Relaxed structures: In0.25Ga0.75P/AlAs on In0.125Al0.875As(001)

Each layer is strained to the substrate's lattice, and an alloy is one quasirandom cell.

Bulk In0.25Ga0.75P, strained in its (001) plane (12 Ga, 4 In and 16 P atoms), relaxed in r2SCAN+rVV10:
32
Lattice="8.0865 0 0 0 8.0865 0 0 0 10.7681" pbc="T T T"
Ga 4.091 4.057 0.645
Ga 8.034 4.061 0.638
In 8.036 8.068 0.648
Ga 4.102 8.07 0.652
P 2.018 4.043 1.845
P 2.125 0.001 1.926
P 6.062 4.059 2.045
P 5.972 8.077 2.126
In 2.036 2.042 3.387
Ga 6.045 2.038 3.405
In 2.037 6.045 3.386
Ga 6.046 6.053 3.398
P 4.134 2.033 4.821
P 7.992 2.021 4.793
P 4.149 6.053 4.795
P 7.978 6.066 4.767
Ga 4.09 4.059 6.084
Ga 8.032 4.06 6.079
Ga 4.093 8.069 6.091
Ga 8.035 8.07 6.084
P 2.03 4.134 7.296
P 2.02 7.992 7.324
P 6.049 4.043 7.428
P 6.065 0 7.455
In 2.042 2.036 8.725
Ga 6.05 2.04 8.735
Ga 2.039 6.045 8.709
Ga 6.054 6.047 8.728
P 8.078 5.97 9.989
P 4.155 2.02 10.148
P 7.98 2.118 10.071
P 4.062 6.064 10.067

A superlattice of the two layers (24 Al, 24 As, 17 Ga, 7 In and 24 P atoms), relaxed in r2SCAN:
96
Lattice="8.0865 0 0 0 8.0865 0 0 0 33.0075" pbc="T T T"
In 8.045 0.005 0.631
Ga 4.078 4.04 0.642
Ga 8.045 4.04 0.637
Ga 4.089 0.004 0.651
P 2.12 0.003 1.933
P 2.016 4.04 1.857
P 6.061 4.035 2.029
P 5.975 0.009 2.105
In 2.034 2.041 3.394
Ga 6.045 2.035 3.41
In 2.034 6.046 3.386
Ga 6.046 6.052 3.369
P 4.135 2.031 4.821
P 7.99 2.02 4.794
P 4.155 6.052 4.78
P 7.971 6.065 4.754
Ga 4.093 4.061 6.076
Ga 8.03 4.061 6.07
Ga 4.096 8.065 6.083
Ga 8.032 8.066 6.076
P 2.03 4.135 7.285
P 2.02 7.99 7.312
P 6.05 4.044 7.421
P 6.066 8.085 7.448
In 2.042 2.034 8.714
Ga 6.052 2.039 8.727
Ga 2.039 6.045 8.695
Ga 6.055 6.047 8.719
P 8.08 5.972 9.976
P 4.156 2.018 10.138
P 7.981 2.115 10.064
P 4.062 6.064 10.052
Ga 4.091 4.061 11.396
Ga 8.034 4.065 11.392
Ga 4.101 8.066 11.408
In 8.036 8.063 11.41
P 2.019 4.046 12.595
P 2.127 8.084 12.685
P 6.059 4.066 12.795
P 5.968 8.067 12.884
In 2.04 2.047 14.134
Ga 6.04 2.042 14.14
In 2.041 6.04 14.141
Ga 6.04 6.046 14.172
P 7.984 2.025 15.524
P 7.99 6.062 15.539
P 4.141 2.043 15.571
P 4.136 6.045 15.587
Al 4.082 0.004 16.834
Al 8.044 0.003 16.817
Al 8.043 4.041 16.824
Al 4.082 4.041 16.87
As 2.015 0.004 18.179
As 2.009 4.041 18.193
As 6.068 0.002 18.266
As 6.075 4.042 18.282
Al 2.016 2.02 19.6
Al 2.016 6.068 19.595
Al 6.068 2.019 19.657
Al 6.068 6.069 19.654
As 0.014 2.02 21.029
As 4.028 2.022 21.023
As 0.014 6.067 21.027
As 4.027 6.066 21.02
Al 0.008 0 22.423
Al 4.035 0 22.421
Al 0.007 4.044 22.424
Al 4.035 4.044 22.422
As 2.02 0 23.823
As 6.066 0 23.811
As 2.021 4.044 23.829
As 6.065 4.044 23.817
Al 2.019 2.018 25.219
Al 6.068 2.018 25.216
Al 2.019 6.069 25.219
Al 6.068 6.069 25.216
As 0.003 2.019 26.624
As 4.042 2.011 26.608
As 0.002 6.069 26.623
As 4.042 6.077 26.607
Al 0.007 0 28.031
Al 4.038 0 28.024
Al 0.007 4.044 28.019
Al 4.038 4.044 27.979
As 6.063 0 29.417
As 2.046 4.046 29.405
As 6.044 4.045 29.374
As 2.026 8.085 29.447
Al 2.045 2.041 30.828
Al 6.047 2.042 30.785
Al 2.045 6.046 30.835
Al 6.047 6.046 30.789
As 8.067 2.12 32.142
As 4.07 2.021 32.236
As 8.066 5.969 32.151
As 4.072 6.066 32.244
